Relaxed point defects in CuBeGaSe3 (Cm)

Each is one defect in a periodic cell, named by the atoms that it adds and removes. Nearby atoms may have rearranged, and its site needn't be the most stable one. Unless it was free, the lattice is the bulk crystal's, which may come from another functional.

Be in place of one Se atom (Be10Cu9Ga9Se26, charge -3, atomic moments summing to 0.8 μB), loosely relaxed in r2SCAN:
54
Lattice="-10.3908 0 -4.9383 0 11.5239 0 8.7108 5.762 -4.9571" pbc="T T T"
Cu -0.843 17.232 -9.445
Be -4.387 3.975 -8.17
Be -4.396 7.603 -8.152
Be -4.479 11.547 -8.214
Se -0.406 9.552 -7.781
Se -0.398 13.463 -7.78
Be -0.107 5.825 -7.432
Ga -1.106 4.086 -6.572
Ga -7.483 5.75 -6.584
Se 1.906 5.702 -6.61
Ga -1.196 7.387 -6.462
Ga 5.294 9.547 -6.544
Ga -1.045 11.499 -6.515
Ga 5.291 13.499 -6.538
Se 2.896 9.531 -6.338
Se -3.429 11.518 -6.275
Se 2.891 13.442 -6.339
Se -3.493 3.787 -6.19
Se -3.558 7.767 -6.145
Ga 4.842 5.845 -5.977
Cu 2.221 7.55 -5.079
Cu 2.18 15.32 -5.054
Cu -4.02 5.739 -4.957
Cu 2.369 11.461 -5.024
Cu -10.298 3.786 -4.91
Cu -10.302 7.703 -4.907
Cu -3.925 13.38 -4.858
Cu -3.935 9.671 -4.792
Se -6.325 1.974 -4.519
Se -6.345 9.592 -4.515
Se -6.396 5.783 -4.411
Se 6.413 9.615 -4.377
Se 6.412 13.489 -4.374
Se -0.1 3.833 -4.267
Se 0.026 11.548 -4.335
Se 6.835 5.79 -4.2
Se -0.083 7.776 -4.229
Be -7.267 11.523 -3.838
Be -6.932 3.839 -3.301
Be -6.927 7.729 -3.309
Be -0.543 1.933 -3.172
Be -0.515 5.81 -3.211
Be -0.566 9.641 -3.158
Se 3.64 3.905 -3.087
Se 3.634 7.594 -3.084
Se 3.661 11.501 -2.98
Se -2.769 5.765 -2.87
Se -2.745 1.842 -2.794
Se -2.768 9.712 -2.728
Ga 2.965 1.979 -1.714
Ga 2.939 9.499 -1.699
Se 0.635 1.862 -1.285
Se 0.555 5.759 -1.278
Se 0.615 9.66 -1.28

Be in place of one Ga atom (Be10Cu9Ga8Se27, charge -1), relaxed in r2SCAN:
54
Lattice="-10.3908 0 -4.9383 0 11.5239 0 8.7108 5.762 -4.9571" pbc="T T T"
Cu -1.659 9.56 -9.88
Cu -1.66 13.415 -9.881
Cu -1.705 17.247 -9.851
Be -4.518 3.917 -8.242
Be -4.514 7.656 -8.235
Be 1.842 9.633 -8.19
Be -4.526 11.551 -8.196
Be 1.842 13.485 -8.188
Be 1.883 5.795 -8.132
Se -0.39 5.757 -7.827
Se -0.402 9.6 -7.831
Se -0.404 13.434 -7.831
Ga -7.472 1.916 -6.478
Ga -1.116 3.837 -6.488
Ga -7.475 5.748 -6.496
Be 5.258 5.769 -6.509
Ga -1.116 7.669 -6.482
Ga 5.265 9.55 -6.531
Ga -7.471 9.575 -6.478
Ga -1.115 11.514 -6.479
Ga 5.261 13.496 -6.529
Se -3.485 3.829 -6.279
Se 3.048 5.745 -6.295
Se -3.484 7.678 -6.27
Se 2.889 9.587 -6.262
Se -3.483 11.515 -6.255
Se 2.887 13.435 -6.259
Cu 2.376 7.594 -4.966
Cu 2.379 15.385 -4.967
Cu -3.991 5.728 -4.938
Cu -3.964 9.568 -4.879
Cu 2.372 11.487 -4.933
Cu -3.963 13.416 -4.888
Se 6.3 5.787 -4.498
Se 0.011 3.875 -4.353
Se -6.355 5.799 -4.35
Se 6.373 9.63 -4.375
Se 6.373 13.476 -4.373
Se -6.342 1.957 -4.345
Se 0.012 7.724 -4.35
Se -6.34 9.638 -4.345
Se 0.018 11.559 -4.349
Be -0.554 1.95 -3.226
Be -0.519 5.799 -3.246
Be -0.557 9.645 -3.221
Se 3.62 3.833 -2.897
Se -2.753 5.764 -2.88
Se 3.618 7.666 -2.9
Se 3.624 11.512 -2.88
Se -2.76 1.818 -2.808
Se -2.766 9.712 -2.789
Se 0.547 1.896 -1.311
Se 0.543 5.748 -1.313
Se 0.548 9.601 -1.307

Ga in place of one Se atom (Be9Cu9Ga10Se26, charge +1), loosely relaxed in r2SCAN:
54
Lattice="-10.3908 0 -4.9383 0 11.5239 0 8.7108 5.762 -4.9571" pbc="T T T"
Be 1.552 5.78 -8.301
Be -4.473 7.706 -8.15
Be -4.498 11.554 -8.186
Be 1.818 13.481 -8.224
Be -4.466 3.883 -8.147
Se -0.587 5.742 -7.911
Se -0.399 9.577 -7.841
Se -0.401 13.424 -7.841
Ga -7.458 1.894 -6.526
Ga -1.154 3.811 -6.533
Ga -7.482 5.754 -6.483
Ga -1.158 7.662 -6.526
Ga -7.454 9.595 -6.498
Ga 5.368 9.558 -6.514
Ga -1.111 11.5 -6.504
Ga 5.35 13.459 -6.503
Ga 2.721 5.821 -6.356
Se 2.949 9.542 -6.334
Se 2.936 13.468 -6.304
Se -3.496 3.779 -6.185
Ga 5.198 5.748 -6.246
Se -3.502 7.703 -6.182
Se -3.472 11.495 -6.245
Cu 2.433 11.47 -5
Cu -10.355 3.809 -4.927
Cu -3.99 5.719 -4.926
Cu -10.357 7.642 -4.927
Cu 2.31 7.87 -4.856
Cu -3.991 13.356 -4.867
Cu 2.319 15.189 -4.856
Cu -4.003 9.6 -4.849
Se -6.377 1.9 -4.355
Se 0.01 3.901 -4.402
Se -6.349 5.786 -4.354
Se 0 7.685 -4.394
Se 0.065 11.543 -4.395
Se 6.502 5.793 -4.253
Se 6.41 9.629 -4.346
Se -6.384 9.663 -4.332
Se 6.409 13.483 -4.34
Be -6.894 3.838 -3.287
Be -0.495 9.654 -3.256
Be -0.481 13.431 -3.27
Be -0.505 5.793 -3.242
Se 3.666 3.862 -2.9
Se -2.729 5.753 -2.882
Se 3.667 7.655 -2.889
Se 3.648 11.502 -2.919
Se -2.718 1.862 -2.85
Se -2.723 9.641 -2.823
Se 0.572 1.94 -1.356
Se 0.548 5.749 -1.324
Se 0.571 9.562 -1.348
Cu 0.033 11.498 -0.144

Ga in place of one Se atom (Be9Cu9Ga10Se26, charge +3), loosely relaxed in r2SCAN:
54
Lattice="-10.3908 0 -4.9383 0 11.5239 0 8.7108 5.762 -4.9571" pbc="T T T"
Be -4.476 3.858 -8.171
Be -4.478 7.761 -8.182
Be 1.797 9.615 -8.239
Be -4.508 11.564 -8.201
Be 1.79 13.458 -8.227
Se -0.408 9.587 -7.863
Se -0.418 13.412 -7.857
Se -0.408 5.739 -7.76
Ga -7.486 13.402 -6.553
Ga -7.502 5.75 -6.459
Ga 5.489 5.755 -6.461
Ga -1.13 7.728 -6.506
Ga -7.479 9.607 -6.546
Ga 5.322 9.59 -6.493
Ga -1.119 11.495 -6.512
Ga 5.307 13.435 -6.489
Ga -1.15 15.273 -6.504
Se 2.915 9.558 -6.328
Se -3.478 11.491 -6.27
Se 2.901 13.467 -6.306
Se -3.496 3.807 -6.216
Se -3.482 7.659 -6.236
Ga 2.857 5.793 -5.678
Cu 2.39 11.478 -5.008
Cu -10.362 3.813 -4.949
Cu -4.003 5.717 -4.926
Cu -10.373 7.649 -4.943
Cu -3.982 9.574 -4.94
Cu -10.287 11.486 -4.906
Cu -4 13.364 -4.939
Cu 2.293 7.944 -4.778
Cu 2.292 15.137 -4.807
Se -6.363 1.918 -4.387
Se -0.014 3.87 -4.361
Se -6.347 5.781 -4.356
Se -0.01 7.705 -4.359
Se -6.359 9.614 -4.392
Se 6.408 9.651 -4.361
Se 0.038 11.543 -4.389
Se 6.398 13.49 -4.356
Se 6.47 5.816 -4.291
Be -7.186 11.521 -3.753
Be -0.47 13.411 -3.25
Be -0.531 5.794 -3.227
Be -0.485 9.67 -3.246
Se -2.757 1.906 -2.911
Se 3.654 3.858 -2.887
Se -2.756 5.753 -2.889
Se 3.674 7.649 -2.875
Se -2.757 9.602 -2.896
Se 3.632 11.508 -2.949
Se 0.55 1.91 -1.317
Se 0.531 5.756 -1.322
Se 0.553 9.59 -1.319

Ga in place of one Se atom (Be9Cu9Ga10Se26, charge -1), loosely relaxed in r2SCAN:
54
Lattice="-10.3908 0 -4.9383 0 11.5239 0 8.7108 5.762 -4.9571" pbc="T T T"
Cu -1.633 9.594 -9.799
Cu -1.637 13.413 -9.788
Ga -0.46 5.745 -8.154
Be 1.787 9.676 -8.17
Be -4.526 11.56 -8.16
Be 1.801 13.427 -8.169
Be -4.495 3.881 -8.127
Be -4.534 7.722 -8.133
Se -0.393 9.601 -7.77
Se -0.383 13.41 -7.758
Ga -1.05 7.434 -6.554
Ga -7.499 1.936 -6.524
Ga -0.927 4.038 -6.539
Ga 5.2 5.748 -6.469
Ga -7.495 5.75 -6.467
Ga -7.505 9.577 -6.521
Ga 5.248 9.599 -6.473
Ga -1.077 11.495 -6.501
Ga 5.257 13.413 -6.475
Se 2.777 5.743 -6.348
Se 2.874 9.58 -6.256
Se -3.411 3.831 -6.244
Se -3.491 7.672 -6.238
Se -3.468 11.516 -6.24
Se 2.886 13.438 -6.248
Cu -4.006 5.718 -4.946
Cu 2.29 7.623 -4.949
Cu -3.955 9.557 -4.929
Cu 2.341 11.485 -4.933
Cu -3.98 13.454 -4.948
Cu 2.319 15.341 -4.93
Se -6.338 1.997 -4.399
Se 6.404 5.806 -4.353
Se -6.327 9.57 -4.407
Se -0.009 3.863 -4.286
Se -6.34 5.79 -4.347
Se -0.037 7.718 -4.314
Se 6.381 9.641 -4.335
Se -0.004 11.548 -4.325
Se 6.381 13.484 -4.333
Be -6.627 11.529 -3.464
Be -0.529 1.961 -3.258
Be -0.489 5.8 -3.201
Be -0.522 9.608 -3.248
Se -2.78 1.91 -2.859
Se 3.636 3.861 -2.91
Se -2.755 5.74 -2.868
Se 3.598 7.65 -2.92
Se 3.606 11.524 -2.889
Se -2.777 9.594 -2.849
Se 0.527 1.987 -1.349
Se 0.539 5.767 -1.254
Se 0.525 9.545 -1.33
Cu -0.041 11.53 -0.209

Ga in place of one Se atom (Be9Cu9Ga10Se26, charge -3), loosely relaxed in r2SCAN:
54
Lattice="-10.3908 0 -4.9383 0 11.5239 0 8.7108 5.762 -4.9571" pbc="T T T"
Cu -1.579 9.566 -9.837
Cu -1.587 13.443 -9.824
Be 1.811 9.627 -8.22
Be -4.454 11.545 -8.182
Be 1.8 13.494 -8.215
Be -4.341 3.974 -8.123
Be -4.343 7.593 -8.12
Se -0.381 9.611 -7.757
Se -0.394 13.439 -7.738
Ga -0.391 5.751 -7.537
Ga -7.39 2.006 -6.633
Ga -7.436 5.747 -6.563
Se 2.009 5.735 -6.588
Ga -7.401 9.5 -6.616
Ga 5.321 9.534 -6.511
Ga -1.046 11.514 -6.469
Ga 5.316 13.483 -6.507
Ga -1.18 3.907 -6.385
Ga -1.165 7.608 -6.396
Se 2.924 9.557 -6.306
Se 2.918 13.438 -6.304
Se -3.424 11.501 -6.235
Se -3.566 3.718 -6.103
Se -3.552 7.78 -6.091
Ga 4.825 5.782 -5.889
Cu 2.257 7.576 -5.051
Cu 2.215 15.359 -5.069
Cu 2.393 11.471 -4.978
Cu -3.988 5.735 -4.925
Cu -9.577 11.516 -4.811
Cu -3.942 13.299 -4.757
Cu -3.949 9.675 -4.731
Se -6.342 1.984 -4.471
Se -6.351 9.604 -4.465
Se -6.371 5.802 -4.379
Se 6.444 9.61 -4.341
Se 0.046 11.548 -4.303
Se 6.434 13.487 -4.338
Se -0.059 3.804 -4.206
Se 6.904 5.78 -4.159
Se -0.047 7.783 -4.212
Be -7.239 11.562 -3.797
Be -0.498 5.799 -3.187
Be -0.539 1.923 -3.143
Se 3.672 3.914 -3.089
Se 3.68 7.594 -3.061
Be -0.548 9.646 -3.142
Se 3.69 11.514 -2.944
Se -2.74 5.752 -2.847
Se -2.732 1.807 -2.726
Se -2.738 9.7 -2.691
Se 0.665 1.923 -1.303
Se 0.596 5.767 -1.271
Se 0.653 9.6 -1.298

Ga in place of one Se atom (Be9Cu9Ga10Se26, charge +2, atomic moments summing to 0.7 μB), relaxed in r2SCAN:
54
Lattice="-10.3908 0 -4.9383 0 11.5239 0 8.7108 5.762 -4.9571" pbc="T T T"
Be -4.458 3.88 -8.2
Be -4.457 7.709 -8.201
Be 1.8 9.613 -8.227
Be -4.496 11.555 -8.208
Be 1.798 13.467 -8.223
Se -0.409 9.589 -7.85
Se -0.412 13.425 -7.851
Se -0.411 5.75 -7.744
Ga -7.47 9.601 -6.555
Ga -7.471 13.42 -6.564
Ga 5.323 5.722 -6.459
Ga -7.499 5.751 -6.47
Ga -1.139 7.734 -6.477
Ga 5.33 9.561 -6.507
Ga -1.111 11.505 -6.502
Ga 5.318 13.446 -6.506
Ga -1.151 15.284 -6.489
Se 2.918 9.543 -6.317
Se -3.473 11.498 -6.269
Se 2.909 13.489 -6.305
Se -3.498 3.808 -6.234
Se -3.49 7.663 -6.236
Ga 2.848 5.805 -5.763
Cu 2.401 11.486 -5.015
Cu -10.358 3.803 -4.941
Cu -3.999 5.715 -4.928
Cu -10.363 7.65 -4.941
Cu -3.982 9.581 -4.931
Cu -10.253 11.492 -4.893
Cu -3.983 13.374 -4.928
Cu 2.265 7.905 -4.782
Cu 2.267 15.151 -4.801
Se -6.358 1.92 -4.389
Se -6.35 5.781 -4.354
Se -6.361 9.628 -4.389
Se 6.408 9.633 -4.366
Se 0.047 11.55 -4.383
Se 6.402 13.482 -4.366
Se -0.038 3.867 -4.34
Se 6.496 5.794 -4.335
Se -0.043 7.73 -4.324
Be -7.197 11.53 -3.738
Be -0.54 5.797 -3.221
Be -0.501 9.679 -3.227
Be -0.492 13.416 -3.234
Se -2.74 1.884 -2.899
Se 3.665 3.868 -2.903
Se -2.764 5.746 -2.881
Se 3.68 7.641 -2.889
Se -2.734 9.598 -2.897
Se 3.647 11.512 -2.95
Se 0.574 1.908 -1.317
Se 0.535 5.749 -1.318
Se 0.571 9.594 -1.312

Ga in place of one Se atom (Be9Cu9Ga10Se26, charge -2, atomic moments summing to 0.6 μB), loosely relaxed in r2SCAN:
54
Lattice="-10.3908 0 -4.9383 0 11.5239 0 8.7108 5.762 -4.9571" pbc="T T T"
Cu -1.626 9.587 -9.813
Cu -1.632 13.421 -9.801
Ga -0.35 5.725 -8.186
Be 1.799 9.659 -8.193
Be 1.803 13.467 -8.183
Be -4.524 3.888 -8.125
Be -4.539 7.71 -8.128
Be -4.518 11.559 -8.15
Se -0.38 9.59 -7.782
Se -0.384 13.43 -7.764
Ga -1.018 4.098 -6.588
Ga -1.042 7.36 -6.603
Ga -7.49 1.933 -6.481
Ga -7.493 5.752 -6.469
Ga -7.492 9.588 -6.476
Ga 5.256 9.587 -6.481
Ga -1.056 11.499 -6.528
Ga 5.262 13.427 -6.485
Ga 5.178 5.747 -6.442
Se 2.791 5.749 -6.341
Se 2.882 9.586 -6.261
Se 2.888 13.436 -6.25
Se -3.46 3.819 -6.245
Se -3.48 7.668 -6.247
Se -3.443 11.501 -6.241
Cu 2.303 3.823 -4.941
Cu -4.011 5.726 -4.947
Cu 2.299 7.623 -4.944
Cu -3.942 9.547 -4.923
Cu 2.348 11.484 -4.92
Cu -3.942 13.424 -4.936
Se -6.289 2.009 -4.392
Se -6.292 9.591 -4.388
Se -0.033 3.865 -4.319
Se -6.351 5.806 -4.344
Se 6.377 5.799 -4.343
Se -0.036 7.709 -4.33
Se 6.382 9.641 -4.338
Se -0.006 11.546 -4.332
Se 6.376 13.485 -4.335
Be -6.795 11.563 -3.401
Be -0.517 1.972 -3.256
Be -0.511 9.593 -3.254
Be -0.485 5.795 -3.219
Se 3.604 3.852 -2.912
Se -2.76 5.74 -2.868
Se 3.591 7.665 -2.907
Se 3.617 11.528 -2.873
Se -2.76 1.895 -2.848
Se -2.759 9.607 -2.843
Se 0.528 1.961 -1.34
Se 0.538 5.765 -1.266
Se 0.528 9.559 -1.334
Cu -0.061 11.515 -0.149

Ga in place of one Cu atom (Be9Cu8Ga10Se27, charge +2), relaxed in r2SCAN:
54
Lattice="-10.3908 0 -4.9383 0 11.5239 0 8.7108 5.762 -4.9571" pbc="T T T"
Cu -1.672 9.621 -9.842
Cu -1.669 13.36 -9.846
Be -4.528 7.786 -8.17
Be 1.844 9.658 -8.177
Be -4.523 11.558 -8.194
Be 1.844 13.462 -8.179
Be -4.528 15.324 -8.177
Se -0.403 5.76 -7.798
Se -0.398 9.624 -7.826
Se -0.398 13.422 -7.833
Ga -7.354 1.902 -6.477
Ga -7.464 5.748 -6.464
Ga -1.156 7.766 -6.468
Ga -7.351 9.598 -6.48
Ga 5.242 9.611 -6.501
Ga -1.141 11.522 -6.486
Ga 5.241 13.414 -6.506
Ga -1.155 15.265 -6.458
Se -3.506 3.838 -6.252
Se 2.878 5.741 -6.251
Se 2.883 9.586 -6.253
Se -3.498 11.513 -6.257
Se 2.884 13.424 -6.255
Se -3.504 7.659 -6.25
Cu -4.015 5.723 -4.91
Cu 2.366 7.65 -4.944
Cu -4 9.571 -4.944
Cu 2.36 11.483 -4.947
Cu -4.001 13.411 -4.941
Cu 2.364 15.311 -4.936
Se 0.019 3.869 -4.352
Se 6.368 5.794 -4.407
Se 0.017 7.7 -4.362
Se 6.377 9.648 -4.369
Se 0.013 11.551 -4.359
Se 6.379 13.465 -4.376
Se -6.333 1.968 -4.319
Se -6.353 5.798 -4.338
Se -6.335 9.633 -4.321
Be -6.828 0.039 -3.261
Be -0.549 1.931 -3.291
Be -0.549 9.643 -3.3
Be -0.527 5.783 -3.242
Se -2.758 1.936 -2.901
Se 3.619 3.839 -2.898
Se -2.75 5.753 -2.89
Se 3.619 7.667 -2.905
Se -2.754 9.572 -2.905
Se 3.616 11.516 -2.915
Ga -3.489 11.512 -1.662
Se 0.569 1.972 -1.313
Se 0.552 5.746 -1.323
Se 0.571 9.531 -1.322
Ga 0.035 11.508 -0.053

Ga in place of one Cu atom (Be9Cu8Ga10Se27, charge +1, atomic moments summing to 0.7 μB), relaxed in r2SCAN:
54
Lattice="-10.3908 0 -4.9383 0 11.5239 0 8.7108 5.762 -4.9571" pbc="T T T"
Cu -1.651 9.59 -9.872
Cu -1.657 13.386 -9.855
Be -4.56 3.823 -8.166
Be -4.571 7.755 -8.166
Be 1.847 9.638 -8.191
Be -4.512 11.547 -8.197
Be 1.848 13.47 -8.188
Se -0.355 5.739 -7.762
Se -0.399 9.592 -7.832
Se -0.394 13.427 -7.831
Ga 5.192 5.737 -6.555
Ga -7.371 1.938 -6.52
Ga -1.131 3.774 -6.464
Ga -7.464 5.753 -6.478
Ga -1.14 7.71 -6.478
Ga -7.394 9.609 -6.492
Ga 5.254 9.592 -6.493
Ga -1.117 11.509 -6.495
Ga 5.257 13.421 -6.494
Se -3.491 3.828 -6.253
Se 2.849 5.752 -6.276
Se -3.5 7.659 -6.259
Se 2.887 9.59 -6.26
Se -3.481 11.507 -6.257
Se 2.891 13.428 -6.259
Cu -4.002 5.72 -4.916
Cu 2.359 7.653 -4.943
Cu -3.987 9.566 -4.933
Cu 2.373 11.487 -4.937
Cu -3.983 13.404 -4.924
Cu 2.357 15.326 -4.949
Se 0.016 3.868 -4.351
Se 0.009 7.712 -4.36
Se 6.395 9.626 -4.363
Se 0.021 11.549 -4.362
Se 6.391 13.472 -4.362
Se -6.333 1.963 -4.349
Se -6.346 5.795 -4.344
Se 6.167 5.769 -4.326
Se -6.334 9.635 -4.34
Be -6.837 0.041 -3.27
Be -0.521 1.943 -3.284
Be -0.525 9.638 -3.275
Be -0.519 5.788 -3.242
Se -2.74 1.905 -2.872
Se 3.63 3.861 -2.922
Se -2.748 5.746 -2.879
Se 3.603 7.686 -2.895
Se -2.746 9.585 -2.881
Se 3.641 11.518 -2.908
Se 0.633 1.993 -1.379
Se 0.55 5.753 -1.321
Se 0.591 9.538 -1.335
Ga -0.065 0.039 -0.045

Ga in place of one Be atom (Be8Cu9Ga10Se27, charge +1), loosely relaxed in r2SCAN:
54
Lattice="-10.3908 0 -4.9383 0 11.5239 0 8.7108 5.762 -4.9571" pbc="T T T"
Cu -1.66 9.573 -9.879
Cu -1.662 13.4 -9.88
Be -4.524 3.863 -8.189
Ga 1.877 5.766 -8.182
Be -4.522 7.729 -8.191
Be 1.816 9.673 -8.175
Be -4.521 11.558 -8.198
Be 1.818 13.425 -8.187
Se -0.505 5.755 -7.828
Se -0.411 9.601 -7.836
Se -0.411 13.436 -7.84
Ga -7.519 9.592 -6.565
Ga -7.507 1.908 -6.544
Ga -1.137 3.788 -6.464
Ga -7.497 5.749 -6.482
Ga 5.354 5.75 -6.485
Ga -1.124 7.715 -6.464
Ga 5.26 9.596 -6.493
Ga -1.108 11.517 -6.486
Ga 5.261 13.425 -6.494
Se -3.486 7.659 -6.255
Se 2.887 9.595 -6.271
Se -3.478 11.509 -6.265
Se 2.887 13.433 -6.277
Se -3.496 3.825 -6.249
Se 2.971 5.756 -6.105
Cu -4.004 5.721 -4.919
Cu 2.353 7.705 -4.911
Cu -3.947 9.569 -4.946
Cu 2.36 11.494 -4.944
Cu -3.961 13.403 -4.938
Cu 2.353 15.279 -4.906
Se -6.322 2.042 -4.414
Se 0.014 3.88 -4.356
Se -6.355 5.786 -4.354
Se 0.016 7.718 -4.35
Se -6.311 9.52 -4.447
Se 6.385 9.639 -4.361
Se 0.016 11.561 -4.355
Se 6.384 13.48 -4.363
Se 6.407 5.799 -4.334
Be -0.509 1.955 -3.254
Be -0.513 9.641 -3.254
Be -0.518 5.795 -3.242
Se -2.746 1.913 -2.883
Se 3.625 3.838 -2.888
Se -2.752 5.75 -2.883
Se 3.627 7.665 -2.891
Se -2.748 9.593 -2.884
Se 3.623 11.517 -2.908
Se 0.534 1.916 -1.318
Se 0.532 5.748 -1.315
Se 0.528 9.583 -1.317
Cu 0.016 11.494 -0.028

Ga in place of one Be atom (Be8Cu9Ga10Se27, charge -1), loosely relaxed in r2SCAN:
54
Lattice="-10.3908 0 -4.9383 0 11.5239 0 8.7108 5.762 -4.9571" pbc="T T T"
Cu -1.637 13.422 -9.851
Cu -1.635 9.593 -9.835
Be -4.623 3.855 -8.169
Be -4.555 7.683 -8.214
Be -4.508 11.544 -8.182
Be 1.817 13.454 -8.173
Be 1.89 9.801 -8.131
Se -0.62 5.741 -7.775
Se -0.37 9.604 -7.792
Se -0.418 13.463 -7.778
Ga -7.425 9.489 -6.576
Ga -7.451 5.661 -6.521
Se 2.787 5.725 -6.503
Ga 5.135 5.737 -6.492
Ga -1.143 7.687 -6.459
Ga 5.261 9.601 -6.479
Ga -1.087 11.518 -6.457
Ga 5.252 13.433 -6.477
Ga -1.156 3.839 -6.407
Se -3.507 7.672 -6.275
Se -3.501 3.861 -6.249
Se 2.9 9.622 -6.189
Se -3.456 11.513 -6.232
Se 2.882 13.459 -6.244
Ga -7.477 13.123 -6.143
Cu 2.352 7.535 -5.062
Cu 2.409 3.914 -4.955
Cu 8.625 17.243 -4.958
Cu -4.019 5.754 -4.907
Cu -3.894 9.553 -4.911
Cu 2.388 11.533 -4.895
Cu -3.775 13.438 -4.909
Se -6.241 9.367 -4.482
Se -6.034 2.456 -4.376
Se 6.302 5.753 -4.377
Se 0.029 3.877 -4.314
Se -6.374 5.876 -4.338
Se 0.014 7.717 -4.343
Se 6.401 9.625 -4.346
Se 0.034 11.569 -4.314
Se 6.395 13.475 -4.346
Ga -7.208 11.643 -4.101
Be -0.475 1.965 -3.179
Be -0.502 5.792 -3.212
Be -0.482 9.634 -3.205
Se 3.598 7.574 -2.995
Se 3.566 3.729 -2.872
Se -2.749 5.76 -2.871
Se 3.673 11.475 -2.893
Se -2.702 1.907 -2.809
Se -2.72 9.589 -2.848
Se 0.56 5.761 -1.289
Se 0.593 9.593 -1.294
Se 0.529 1.917 -1.248

Ga in place of one Be atom (Be8Cu9Ga10Se27, charge -2, atomic moments summing to 0.7 μB), loosely relaxed in r2SCAN:
54
Lattice="-10.3908 0 -4.9383 0 11.5239 0 8.7108 5.762 -4.9571" pbc="T T T"
Cu -1.623 9.603 -9.866
Cu -1.633 13.371 -9.861
Be -4.511 11.612 -8.275
Be -4.647 3.93 -8.188
Be -4.594 7.773 -8.194
Be 1.84 13.421 -8.183
Se -0.535 5.702 -7.794
Se -0.373 9.579 -7.832
Se -0.408 13.444 -7.798
Ga -7.405 5.737 -6.598
Ga 5.255 5.773 -6.469
Ga -1.113 7.652 -6.496
Ga 5.252 9.6 -6.5
Ga -1.082 11.499 -6.49
Ga 5.241 13.45 -6.475
Ga -1.192 3.827 -6.425
Ga -7.5 9.83 -6.441
Se -3.54 3.852 -6.254
Se -3.477 7.672 -6.287
Se 2.885 9.602 -6.288
Se -3.454 11.51 -6.306
Se 2.872 13.468 -6.255
Se 2.896 5.78 -6.239
Ga -7.785 12.326 -5.821
Cu -3.87 9.572 -4.958
Cu 2.363 11.501 -4.988
Cu -3.882 13.398 -4.962
Cu 8.642 17.252 -4.965
Cu 2.402 3.848 -4.892
Cu -4.019 5.754 -4.916
Cu 2.383 7.677 -4.916
Se -6.185 2.351 -4.587
Se -6.374 5.84 -4.368
Se 0.012 7.714 -4.356
Se -6.179 9.338 -4.422
Se 6.415 9.66 -4.388
Se 6.424 13.546 -4.382
Se 0.014 3.863 -4.333
Se 6.338 5.842 -4.332
Se 0.024 11.547 -4.339
Ga -6.812 11.599 -3.562
Be -6.828 3.949 -3.281
Be -0.499 1.935 -3.209
Be -0.496 5.783 -3.221
Be -0.53 9.622 -3.216
Se 3.734 11.622 -3.085
Se -2.744 1.912 -2.888
Se 3.606 3.819 -2.871
Se -2.749 5.772 -2.877
Se 3.591 7.787 -2.861
Se -2.755 9.62 -2.871
Se 0.493 1.931 -1.29
Se 0.592 5.753 -1.326
Se 0.459 9.542 -1.296
